Relaxed structures: amorphous SiO2/HfO2 with an oxide layer of 50% Al and 50% Ce

Each slab has the added oxide between SiO2 below and HfO2 above. Learned potentials melted, quenched and relaxed it. DFT then relaxed only its middle, for up to 12 steps.

A slab (Al4Ce4Hf24O110Si24), relaxed in r2SCAN:
166
Lattice="10.5 0 0 0 10.5 0 0 0 29" pbc="T T F"
O 3.533 9.895 5.124
O 1.272 0.677 5.213
O 3.287 2.171 5.179
O 3.229 7.18 5.473
O 9.991 2.781 5.566
Si 2.821 0.724 5.727
O 2.45 4.68 5.69
O 9.232 0.253 5.916
O 5.011 3.895 5.867
Si 0.002 1.269 5.973
O 7.404 2.807 6.023
Si 3.462 3.5 6.086
Si 3.416 8.642 6.154
Si 2.376 6.126 6.384
Si 8.826 3.444 6.494
O 0.836 6.633 6.546
O 8.62 5.064 6.593
Si 6.089 3.212 6.871
O 1.993 8.897 6.95
O 7.237 9.408 7.041
O 4.726 8.61 7.087
Si 8.752 9.887 7.215
O 3.221 0.674 7.333
O 6.768 6.92 7.287
O 9.786 8.64 7.388
O 0.48 1.343 7.533
Si 0.744 7.982 7.477
O 5.498 1.942 7.693
O 3.233 3.182 7.686
Si 7.53 5.58 7.709
Si 6.188 8.374 7.705
O 6.457 4.384 7.922
O 3.021 6.167 7.899
O 9.069 2.975 8.036
Si 3.953 1.817 8.235
O 8.807 0.345 8.534
Si 9.789 1.639 8.593
O 1.024 7.445 8.973
O 8.055 5.72 9.246
O 6.278 8.483 9.324
Si 2.333 6.526 9.364
O 3.783 1.75 9.798
O 10.391 1.763 10.101
O 1.946 5.206 10.174
O 5.872 0.278 10.411
O 3.133 7.495 10.435
Si 6.684 9.38 10.617
Si 8.23 5.124 10.726
O 8.828 3.637 10.799
O 8.254 9.661 10.825
Si 4.493 0.894 10.953
O 9.351 6.129 11.302
O 0.228 8.619 11.26
Si 10.013 2.714 11.386
O 3.397 10.293 11.383
O 6.974 5.047 11.782
Al 1.701 4.963 11.865
O 0.686 3.564 12.044
Si 10.219 7.254 11.969
O 6.217 8.728 12.032
Ce 2.465 8.634 12.087
O 4.806 1.855 12.201
Hf 9.501 10.048 12.297
O 9.41 1.639 12.485
O 1.075 6.556 12.511
O 3.099 4.934 12.909
O 9.292 7.947 13.148
Si 6.951 4.498 13.335
O 0.837 10.087 13.304
O 7.23 2.919 13.581
O 8.022 10.409 13.69
O 4.189 8.841 13.768
O 5.393 4.632 13.916
Hf 6.274 9.242 13.929
Al 8.381 1.657 14.16
Ce 4.537 2.288 14.186
O 7.966 5.394 14.192
Si 3.881 5.196 14.26
Al 8.558 7.012 14.437
O 2.94 1.168 14.683
O 5.785 0.477 14.941
O 7.083 7.821 14.948
O 3.932 6.604 14.973
O 9.915 1.559 15.145
Si 3.681 8.191 15.181
Ce 1.176 0.251 15.334
O 3.272 4.072 15.329
O 2.076 8.431 15.255
O 9.554 6.832 15.835
O 7.712 1.8 15.972
O 4.583 8.86 16.307
Si 6.279 1.164 16.351
O 5.146 2.362 16.48
O 1.033 3.018 16.468
O 1.58 5.647 16.495
Si 2.135 4.168 16.571
Hf 0.789 7.423 16.638
O 10.48 9.387 16.61
O 5.98 5.044 16.805
Hf 9.644 2.247 17.096
Ce 7.396 6.131 17.066
O 6.036 0.288 17.678
O 8.756 3.977 17.704
O 3.007 3.998 17.984
O 2.613 8.098 17.981
O 0.534 1.028 18.142
O 8.088 8.165 18.097
O 3.337 0.609 18.204
O 8.559 0.767 18.184
Hf 4.272 2.367 18.328
Hf 4.462 9.117 18.332
O 0.134 7.426 18.537
Hf 9.62 9.528 18.484
O 5.56 7.418 18.564
O 0.492 4.051 19.295
O 5.758 2.321 19.488
Hf 1.846 0.636 19.61
Hf 7.077 0.82 19.603
Al 2.148 4.259 19.685
Hf 9.117 4.257 19.675
Hf 1.722 7.782 19.717
Hf 7.016 7.936 19.785
O 5.848 9.641 19.841
O 0.59 9.568 19.877
O 2.79 2.551 20.035
O 8.113 6.031 20.014
O 2.543 5.938 20.113
O 3.068 9.431 20.097
O 8.375 2.492 20.175
O 8.33 9.571 20.182
O 4.583 0.774 21.771
O 9.835 0.764 21.785
O 4.584 4.271 21.771
O 9.837 4.266 21.788
O 4.585 7.773 21.767
O 9.836 7.768 21.788
O 2.057 0.768 21.966
O 7.309 0.777 21.978
O 2.059 4.271 21.969
O 7.311 4.274 21.976
O 2.056 7.771 21.965
O 7.313 7.776 21.977
Hf 3.175 9.521 22.25
Hf 3.176 2.52 22.252
Hf 8.427 2.524 22.272
Hf 3.175 6.023 22.252
Hf 8.428 6.024 22.272
Hf 8.427 9.526 22.27
Hf 0.595 0.766 23.365
Hf 5.835 0.776 23.36
Hf 0.596 4.268 23.367
Hf 5.837 4.275 23.359
Hf 0.595 7.769 23.367
Hf 5.837 7.775 23.356
O 4.546 2.527 23.728
O 9.804 2.518 23.741
O 4.544 6.028 23.726
O 9.8 6.016 23.745
O 4.544 9.525 23.724
O 9.8 9.524 23.744
O 1.746 2.517 23.784
O 6.987 2.527 23.794
O 1.742 6.022 23.784
O 6.984 6.026 23.789
O 1.744 9.515 23.784
O 6.984 9.527 23.79

A slab (Al4Ce4Hf24O110Si24), relaxed in r2SCAN:
166
Lattice="10.5 0 0 0 10.5 0 0 0 29" pbc="T T F"
O 6.418 1.572 5.305
O 6.151 4.342 5.33
O 4.098 6.416 5.306
O 1.29 6.825 5.35
O 9.166 7.465 5.45
O 8.534 3.008 5.478
O 7.341 9.453 5.611
O 0.769 2.7 5.877
Si 6.956 3.012 5.874
O 10.021 4.987 5.939
Si 5.498 5.743 5.938
O 6.619 6.899 5.882
O 4.811 10.078 5.87
Si 2.75 7.057 6.045
Si 6.309 0.128 6.064
Si 10.364 6.546 6.08
Si 7.791 7.989 6.165
O 2.642 0.963 6.335
Si 9.867 3.431 6.285
O 2.774 8.665 6.276
Si 3.431 10.082 6.698
Si 2.055 2.389 6.833
O 3.116 3.634 6.853
O 5.06 5.32 7.444
O 2.64 6.227 7.439
O 6.863 2.955 7.507
O 6.517 0.387 7.649
O 10.346 6.828 7.691
Si 3.524 4.917 7.797
O 8.091 8.083 7.772
O 9.66 3.035 7.86
O 3.594 10.123 8.305
O 1.585 2.335 8.391
Si 6.589 1.735 8.534
Si 9.029 7.041 8.611
O 8.13 5.674 8.785
Si 0.127 2.431 9.003
O 4.945 1.868 9.283
O 3.563 4.359 9.313
O 9.981 0.996 9.363
Si 3.943 0.357 9.712
O 7.489 1.675 9.804
O 6.096 4.236 9.97
O 9.621 7.678 9.979
Si 4.661 3.51 10.176
Si 7.448 5.15 10.228
O 2.495 0.637 10.305
O 0.224 3.335 10.324
Si 8.755 0.893 10.423
O 8.396 9.868 10.624
O 4.829 10.045 10.787
O 8.428 4.162 11.058
Si 9.56 8.847 11.111
O 7.263 6.408 11.182
O 0.48 9.647 11.3
Si 9.652 3.252 11.545
O 4.122 3.104 11.584
Si 1.752 0.167 11.72
O 9.128 1.726 11.744
Si 4.435 9.39 12.299
O 1.595 1.582 12.439
O 4.708 7.831 12.405
O 2.823 9.661 12.425
O 9.024 8.247 12.504
Al 7.972 6.786 12.736
O 10.349 3.71 12.888
Ce 2.658 3.374 13.368
O 3.638 5.412 13.524
O 9.384 6.077 13.507
O 5.293 10.133 13.457
Al 4.907 6.64 13.658
O 6.683 6.444 13.864
O 0.344 10.156 13.945
Si 10.068 4.755 14.134
Ce 0.429 8.038 14.217
O 1.126 5.234 14.283
O 5.91 1.947 14.502
Si 5.164 0.547 14.816
Si 0.266 0.778 15.122
O 1.205 2.105 15.07
O 2.422 8.302 15.069
O 3.568 0.545 15.179
O 9.11 4.085 15.218
O 3.234 3.623 15.381
O 9.235 1.081 15.484
O 4.779 6.858 15.455
Ce 7.593 2.509 15.829
Ce 2.682 5.875 15.813
Hf 6.681 6.294 16.049
O 0.374 7.167 16.049
Al 2.674 9.773 16.015
O 5.867 0.076 16.232
O 6.325 4.289 16.182
O 8.209 7.42 16.409
O 0.986 10.398 16.367
Al 2.072 2.776 16.515
O 1.237 4.331 16.808
O 3.474 9.719 17.612
O 3.559 2.306 17.719
O 3.557 5.388 17.749
O 8.883 2.567 17.834
Hf 9.835 7.459 17.78
O 0.99 2.104 17.915
O 6.214 2.346 17.861
O 8.98 9.403 17.942
Hf 5.008 0.682 17.984
O 6.107 5.984 17.987
Hf 5.229 4.164 18.104
O 8.883 5.584 18.052
Hf 10.491 0.264 18.35
Hf 10.349 4.137 18.31
O 0.9 8.888 18.53
O 0.834 6.175 18.613
O 6.547 0.353 19.253
Hf 2.434 2.247 19.51
Hf 7.731 2.346 19.456
Hf 2.525 5.655 19.484
Hf 7.517 5.989 19.526
Hf 2.615 9.313 19.456
O 6.596 4.098 19.627
Hf 7.749 9.259 19.554
O 1.338 3.929 19.724
O 6.548 7.753 19.679
O 1.374 0.496 19.806
O 3.91 0.549 19.848
O 9.112 0.619 19.914
O 3.905 3.959 19.884
O 3.382 7.499 19.889
O 9.088 7.516 19.873
O 9.142 3.857 20.02
O 2.696 2.267 21.597
O 7.946 2.267 21.6
O 2.696 5.769 21.597
O 7.946 5.767 21.599
O 2.697 9.266 21.597
O 7.947 9.265 21.599
O 5.225 2.266 21.795
O 10.474 2.264 21.799
O 5.225 5.765 21.794
O 10.474 5.763 21.797
O 5.225 9.266 21.794
O 10.475 9.264 21.796
Hf 4.114 0.517 22.081
Hf 9.364 0.512 22.084
Hf 4.113 4.016 22.08
Hf 9.362 4.013 22.085
Hf 4.112 7.516 22.079
Hf 9.362 7.513 22.084
Hf 1.45 2.263 23.184
Hf 6.699 2.264 23.185
Hf 1.45 5.763 23.184
Hf 6.699 5.765 23.184
Hf 1.451 9.262 23.183
Hf 6.698 9.265 23.183
O 0.305 0.512 23.609
O 2.747 0.515 23.553
O 5.554 0.516 23.606
O 7.996 0.514 23.557
O 0.304 4.013 23.612
O 2.745 4.015 23.552
O 5.554 4.017 23.608
O 7.995 4.016 23.558
O 0.306 7.513 23.609
O 2.746 7.516 23.555
O 5.554 7.516 23.606
O 7.995 7.516 23.559

A slab (Al4Ce4Hf24O110Si24), relaxed in r2SCAN:
166
Lattice="10.5 0 0 0 10.5 0 0 0 29" pbc="T T F"
O 5.259 4.156 5.231
O 2.559 4.74 5.161
O 4.433 6.752 5.175
O 10.474 4.151 5.498
Si 4.066 5.213 5.609
O 2.59 8.597 5.608
O 5.955 1.586 5.716
O 5.133 9.379 5.671
O 7.864 3.404 5.909
O 10.284 9.016 5.886
Si 4.122 8.143 6.014
Si 6.244 3.152 6.095
Si 1.242 4.993 6.113
O 0.971 6.608 6.144
O 7.634 10.082 6.172
Si 6.064 0.06 6.329
Si 1.165 8.214 6.315
Si 9.262 3.897 6.573
Si 8.955 9.348 6.811
O 3.843 5.244 7.208
O 9.126 5.378 7.215
O 8.441 7.936 7.385
O 5.896 3.523 7.641
O 4.256 7.725 7.612
O 1.379 4.453 7.664
O 5.434 0.229 7.829
O 9.848 2.943 7.787
O 1.408 8.662 7.848
O 6.817 6.023 7.989
O 9.446 10.3 8.025
Si 8.358 6.497 8.065
Si 3.867 6.323 8.402
Si 6.134 4.733 8.702
Si 0.545 3.571 8.762
O 2.463 6.544 9.107
Si 1.723 7.967 9.311
Si 5.684 0.486 9.416
O 1.677 2.593 9.41
O 4.859 5.496 9.41
Si 8.868 0.158 9.507
O 7.289 0.389 9.535
O 8.676 6.772 9.622
O 7.139 4.087 9.786
O 5.188 1.929 9.994
O 10.174 4.104 10.011
O 9.605 1.425 10.223
O 0.467 7.574 10.206
O 2.651 8.829 10.268
O 4.864 9.966 10.383
O 9.209 9.397 10.462
Si 9.439 7.775 10.63
Si 2.092 2.255 10.947
Si 9.814 2.839 10.993
O 2.455 0.699 11.061
Si 3.427 9.89 11.169
Si 7.239 4.199 11.406
Si 4.887 2.416 11.529
O 3.376 3.035 11.532
O 0.753 2.697 11.815
O 8.542 3.26 11.864
O 7.359 5.683 11.854
O 5.906 3.533 12.007
O 9.145 7.623 12.194
O 5.052 1.175 12.568
O 7.48 10.489 12.567
O 3.484 9.507 12.737
Al 8.258 6.376 13.132
Ce 9.596 10.046 13.16
Si 6.282 0.538 13.454
O 9.999 1.427 13.688
O 9.507 5.303 13.719
O 0.581 8.845 14.064
O 7.154 7.12 14.241
O 5.61 9.609 14.202
Ce 10.43 3.61 14.263
Si 3.883 9.523 14.331
O 6.67 1.499 14.642
O 7.035 4.397 14.563
O 1.379 5.637 14.989
O 3.318 8.174 14.991
Al 6.934 8.621 15.026
O 8.346 9.659 15.103
O 3.61 0.281 15.29
Hf 1.395 7.558 15.348
Al 7.293 2.89 15.401
O 4.105 4.992 15.633
O 8.984 2.899 15.903
Ce 6.069 5.589 15.899
O 1.069 3.067 15.998
O 10.233 7.964 16.557
O 6.663 8.053 16.629
Ce 2.395 4.663 16.762
O 6.394 3.295 16.855
Hf 9.195 9.713 16.913
Al 3.666 0.647 17.004
O 10.474 0.612 17.197
O 1.983 6.888 17.329
O 3.204 2.298 17.445
Hf 10.218 2.64 17.547
O 0.316 4.814 17.832
O 7.956 0.568 18.016
O 2.638 10.093 17.982
O 5.166 0.781 18.052
O 5.277 5.991 18.058
O 8.203 6.066 18.131
Hf 10.269 6.795 18.33
Hf 6.718 2.184 18.46
O 4.778 8.542 18.506
Hf 6.658 7.607 18.589
O 8.687 8.613 18.632
O 8.671 3.139 18.829
Hf 2.909 7.936 18.85
O 1.173 2.157 19.016
Si 2.761 2.455 19.01
O 0.864 8.465 19.174
O 3.265 3.949 19.294
O 6.329 3.756 19.703
Hf 1.39 10.398 19.681
Hf 8.203 4.908 19.801
Hf 4.808 5.123 19.822
Hf 4.849 10.159 19.793
Hf 8.216 10.213 19.885
O 3.245 1.329 20.12
O 6.571 9.016 20.081
O 10.028 0.531 20.238
O 9.821 6.176 20.189
O 3.321 6.516 20.182
O 6.607 1.056 20.27
O 6.617 6.281 20.276
O 3.063 9.294 20.358
O 1.33 5.14 21.93
O 4.832 5.141 21.93
O 8.333 5.14 21.929
O 1.332 10.389 21.932
O 4.83 10.39 21.932
O 8.333 10.39 21.932
O 1.331 2.415 22.124
O 4.832 2.416 22.126
O 8.329 2.416 22.124
O 1.33 7.667 22.122
O 4.831 7.667 22.125
O 8.331 7.666 22.124
Hf 3.081 1.3 22.415
Hf 6.58 1.301 22.415
Hf 10.08 1.3 22.413
Hf 3.08 6.552 22.412
Hf 6.58 6.552 22.413
Hf 10.08 6.551 22.412
Hf 1.331 3.886 23.513
Hf 4.832 3.887 23.513
Hf 8.331 3.887 23.513
Hf 1.331 9.136 23.514
Hf 4.832 9.137 23.515
Hf 8.332 9.136 23.515
O 3.081 2.74 23.939
O 6.58 2.739 23.942
O 10.08 2.74 23.936
O 3.08 5.181 23.887
O 6.583 5.18 23.886
O 10.08 5.181 23.887
O 3.08 7.989 23.938
O 6.582 7.988 23.94
O 10.081 7.989 23.938
O 3.081 10.43 23.89
O 6.581 10.429 23.889
O 10.082 10.431 23.889

A slab (Al4Ce4Hf24O110Si24), relaxed in r2SCAN:
166
Lattice="10.5 0 0 0 10.5 0 0 0 29" pbc="T T F"
O 8.712 0.802 5.392
O 0.924 1.578 5.506
O 3.072 6.178 5.547
O 3.571 0.845 5.559
O 9.361 3.34 5.634
O 2.744 3.464 5.647
O 8.337 8.736 5.833
O 6.132 10.405 5.79
Si 9.87 1.815 5.971
O 0.664 5.128 5.955
O 8.807 6.131 6.043
O 4.128 8.732 6.017
Si 2.43 1.911 6.075
Si 7.721 10.218 6.135
Si 2.249 4.91 6.196
Si 4.583 10.281 6.316
Si 9.651 4.77 6.377
Si 3.612 7.319 6.604
Si 8.448 7.494 6.873
O 4.711 6.505 7.482
O 9.931 1.533 7.575
O 7.008 7.413 7.567
O 2.352 7.602 7.613
O 2.51 1.845 7.703
O 7.852 10.403 7.748
O 2.392 4.998 7.821
O 4.439 0.126 7.919
O 9.295 4.494 7.95
O 7.606 2.42 8.244
O 9.434 7.773 8.151
O 6.715 4.896 8.332
Si 6.062 6.389 8.342
Si 8.604 1.15 8.428
Si 3.667 1.329 8.721
Si 7.96 3.932 8.702
Si 2.115 6.365 8.652
O 4.771 2.489 9.097
O 0.675 6.52 9.378
Si 9.892 7.448 9.673
O 5.793 7.053 9.8
O 8.922 0.832 9.938
O 2.911 0.802 10.025
O 3.006 6.27 10.017
O 8.421 3.809 10.269
O 10.077 8.905 10.322
Si 5.194 3.126 10.53
O 5.361 4.707 10.462
O 8.999 6.614 10.782
Si 9.307 10.162 11.005
Si 5.507 6.163 11.109
O 6.518 2.598 11.327
O 4.029 2.874 11.543
Si 3.163 0.479 11.585
Si 2.726 6.059 11.611
O 7.919 9.758 11.735
Si 8.009 3.242 11.755
O 4.729 0.295 11.888
O 10.363 0.382 11.941
O 2.365 9.628 11.918
O 2.195 4.561 11.975
O 6.739 6.316 12.095
O 4.264 6.427 12.132
Si 8.338 6.229 12.216
O 1.786 7.119 12.362
O 2.332 1.63 12.524
Si 2.88 3.209 12.604
O 8.471 4.619 12.624
O 8.331 2.122 12.87
Ce 6.566 0.367 12.999
Si 2.117 8.54 13.106
O 8.747 7.125 13.512
O 6.462 8.383 13.736
Ce 0.534 0.717 13.858
O 0.342 2.91 13.863
O 3.48 3.51 14.034
O 3.496 8.521 13.97
O 0.914 9.05 14.016
Al 4.97 7.604 14.306
Si 7.922 8.193 14.466
O 8.631 9.685 14.6
O 5.316 0.341 14.661
Ce 9.258 3.521 15.006
O 4.483 6.064 15.101
O 1.998 0.623 15.69
O 9.855 1.354 15.773
O 7.327 2.668 15.865
Hf 3.563 3.997 15.919
Hf 3.87 10.307 15.937
O 10.067 5.163 16.019
O 7.677 7.75 16.008
O 5 8.406 15.956
Al 8.902 10.437 16.197
O 1.721 3.367 16.352
Al 3.711 7.039 16.426
O 4.209 1.929 16.456
O 2.54 5.677 16.694
O 2.584 8.405 16.766
O 7.433 10.31 17.103
Hf 1.093 1.655 17.286
Ce 6.22 1.917 17.421
Hf 0.779 4.97 17.543
Hf 6.49 8.392 17.532
O 10.074 10.125 17.586
O 4.781 4.064 17.687
O 4.917 10.152 17.745
O 10.096 3.171 17.759
O 4.859 6.782 17.863
O 0.1 6.982 17.978
Hf 1.131 8.775 18.081
O 2.127 0.144 18.318
Al 6.057 5.232 18.412
O 7.317 6.508 18.369
O 7.219 3.884 18.563
O 2.068 2.682 18.766
O 7.7 1.479 19.209
O 7.79 8.743 19.179
O 2.442 5.287 19.318
Hf 9.049 7.01 19.337
Hf 8.92 3.192 19.377
Hf 3.614 3.531 19.413
Hf 3.791 10.258 19.415
Hf 8.902 10.412 19.382
Hf 3.65 6.862 19.521
O 2.444 8.455 19.547
O 9.852 5.102 19.713
O 4.645 1.657 19.758
O 10.168 1.531 19.906
O 5.065 5.212 19.939
O 4.961 8.611 19.916
O 10.249 8.709 19.882
O 3.756 3.373 21.523
O 9.011 3.391 21.522
O 3.762 6.862 21.529
O 9.014 6.891 21.521
O 3.755 10.385 21.532
O 9.008 10.38 21.53
O 1.033 3.384 21.724
O 6.285 3.382 21.71
O 1.041 6.885 21.721
O 6.287 6.878 21.712
O 1.034 10.382 21.737
O 6.28 10.383 21.726
Hf 5.164 1.634 22.012
Hf 10.421 1.634 22.015
Hf 5.165 5.129 22.006
Hf 10.421 5.137 22.008
Hf 5.172 8.628 22.01
Hf 10.421 8.632 22.02
Hf 2.505 3.38 23.111
Hf 7.749 3.386 23.103
Hf 2.504 6.876 23.113
Hf 7.755 6.882 23.103
Hf 2.506 10.38 23.12
Hf 7.752 10.384 23.111
O 1.354 1.635 23.545
O 3.795 1.633 23.489
O 6.602 1.639 23.536
O 9.041 1.64 23.477
O 1.351 5.135 23.541
O 3.794 5.12 23.483
O 6.6 5.133 23.532
O 9.041 5.141 23.473
O 3.796 8.624 23.477
O 6.605 8.63 23.534
O 9.044 8.633 23.486
O 1.356 8.626 23.55

A slab (Al4Ce4Hf24O110Si24), relaxed in r2SCAN:
166
Lattice="10.5 0 0 0 10.5 0 0 0 29" pbc="T T F"
O 4.519 5.859 5.188
O 6.736 7.377 5.327
O 4.384 8.617 5.29
O 4.951 3.143 5.523
O 5.227 0.574 5.725
O 8.844 5.83 5.665
Si 5.155 7.275 5.711
O 8.979 3.137 5.864
O 2.621 10.382 5.977
O 0.638 4.596 6.122
Si 4.517 4.554 6.179
Si 4.161 9.939 6.196
Si 8.043 7.101 6.262
O 9.036 8.365 6.324
O 8.569 0.456 6.37
O 1.422 2.11 6.432
Si 9.541 4.578 6.381
Si 5.426 1.963 6.54
Si 8.461 1.982 6.886
O 3.075 4.313 6.872
Si 1.598 0.597 7.012
Si 1.624 3.633 6.986
O 6.899 2.22 7.105
Si 9.264 9.726 7.16
O 0.322 10.137 7.205
O 5.689 4.797 7.286
O 5.017 7.252 7.337
O 7.51 6.721 7.759
O 4.37 9.854 7.836
O 4.508 1.939 7.893
O 9.303 4.631 8.014
Si 6.006 6.187 8.058
O 9.339 2.092 8.267
O 2.257 0.732 8.491
O 1.1 3.578 8.539
O 8.564 9.489 8.628
Si 3.866 0.668 8.677
Si 10.008 3.449 8.899
O 5.68 6.024 9.599
O 4.329 0.413 10.199
Si 9.037 9.527 10.202
O 9.21 7.93 10.429
O 9.62 3.422 10.458
O 0.016 10.2 10.519
O 5.114 8.402 10.77
Si 5.549 6.839 10.965
O 2.503 9.255 11.072
Si 4.089 9.637 11.199
O 8.048 10.175 11.308
O 9.72 5.774 11.575
O 7.078 6.834 11.592
Si 8.706 7.013 11.623
Si 1.214 10.077 11.623
Si 9.978 4.222 11.839
O 4.441 6.102 11.863
O 1.793 1.079 11.951
O 0.985 3.763 12.183
O 4.513 9.936 12.717
Si 1.511 2.382 12.934
O 8.873 3.786 12.948
Ce 8.732 1.365 12.976
O 8.874 7.784 13.036
O 0.619 9.315 12.967
Ce 6.658 9.15 13.307
Si 4.038 6.541 13.394
O 6.773 0.941 13.466
O 2.867 7.583 13.606
O 0.163 1.841 13.664
O 2.856 2.806 13.693
O 5.422 7.305 13.908
Si 9.912 8.733 13.944
O 8.896 9.99 14.167
O 3.988 5.19 14.303
O 5.462 3.022 14.578
Si 3.946 3.563 14.677
Al 8.64 4.14 14.707
Ce 3.28 9.543 14.831
O 7.611 5.487 15.147
O 6.037 9.634 15.125
O 8.235 2.476 15.174
O 10.174 7.815 15.223
Hf 6.089 1.264 15.399
O 4.192 0.794 15.489
O 10.012 4.894 15.527
O 1.516 0.212 15.602
Al 8.994 6.549 15.882
Ce 5.737 6.542 16.078
O 3.494 3.485 16.19
O 7.595 7.754 16.201
O 0.217 2.452 16.382
O 3.912 8.216 16.35
Al 9.035 1.674 16.602
O 7.658 0.527 16.664
Si 1.156 1.142 16.859
Hf 0.026 4.292 17.499
O 10.202 0.482 17.604
O 9.305 5.975 17.554
O 5.167 5.194 17.65
Hf 7.221 9.252 17.669
O 2.167 1.958 17.9
O 1.937 4.717 17.913
O 5.367 10.217 17.925
O 8.774 2.841 18.005
O 5.745 2.565 18.146
O 5.738 7.704 18.087
O 2.095 10.027 18.059
Hf 3.741 3.627 18.152
O 1.998 7.522 18.261
O 9.001 8.397 18.352
Hf 3.811 8.8 18.375
Hf 0.434 8.866 18.522
Al 7.228 3.385 18.761
O 7.305 5.034 19.305
O 7.499 10.433 19.361
Hf 5.58 0.947 19.544
O 0.031 5.044 19.487
Hf 8.941 6.502 19.512
Hf 1.909 6 19.57
Hf 5.543 6.233 19.559
Hf 2.147 0.905 19.683
Hf 9.259 1.102 19.674
O 3.759 5.017 19.712
O 3.793 2.296 19.933
O 3.861 10.265 19.895
O 3.93 7.556 20.008
O 0.307 10.205 19.981
O 0.365 2.241 20.069
O 7.381 2.301 20.138
O 7.235 7.441 20.129
O 0.271 7.504 20.07
O 2.078 1.11 21.734
O 5.571 1.108 21.735
O 9.065 1.107 21.736
O 2.075 6.366 21.709
O 5.568 6.361 21.713
O 9.066 6.362 21.71
O 2.075 3.636 21.919
O 5.57 3.634 21.929
O 9.071 3.633 21.924
O 2.077 8.893 21.907
O 5.58 8.891 21.91
O 9.075 8.891 21.908
Hf 0.323 2.522 22.216
Hf 3.822 2.518 22.221
Hf 7.32 2.52 22.222
Hf 0.326 7.776 22.187
Hf 3.826 7.774 22.189
Hf 7.325 7.773 22.191
Hf 2.074 5.114 23.298
Hf 5.571 5.114 23.305
Hf 9.072 5.114 23.3
Hf 2.078 10.352 23.311
Hf 5.577 10.352 23.314
Hf 9.075 10.352 23.313
O 0.324 1.147 23.686
O 3.824 1.146 23.695
O 7.32 1.148 23.697
O 0.325 3.966 23.734
O 3.819 3.964 23.741
O 7.322 3.967 23.74
O 0.322 6.406 23.659
O 3.82 6.406 23.666
O 7.32 6.406 23.668
O 0.327 9.204 23.725
O 3.828 9.202 23.725
O 7.329 9.203 23.73
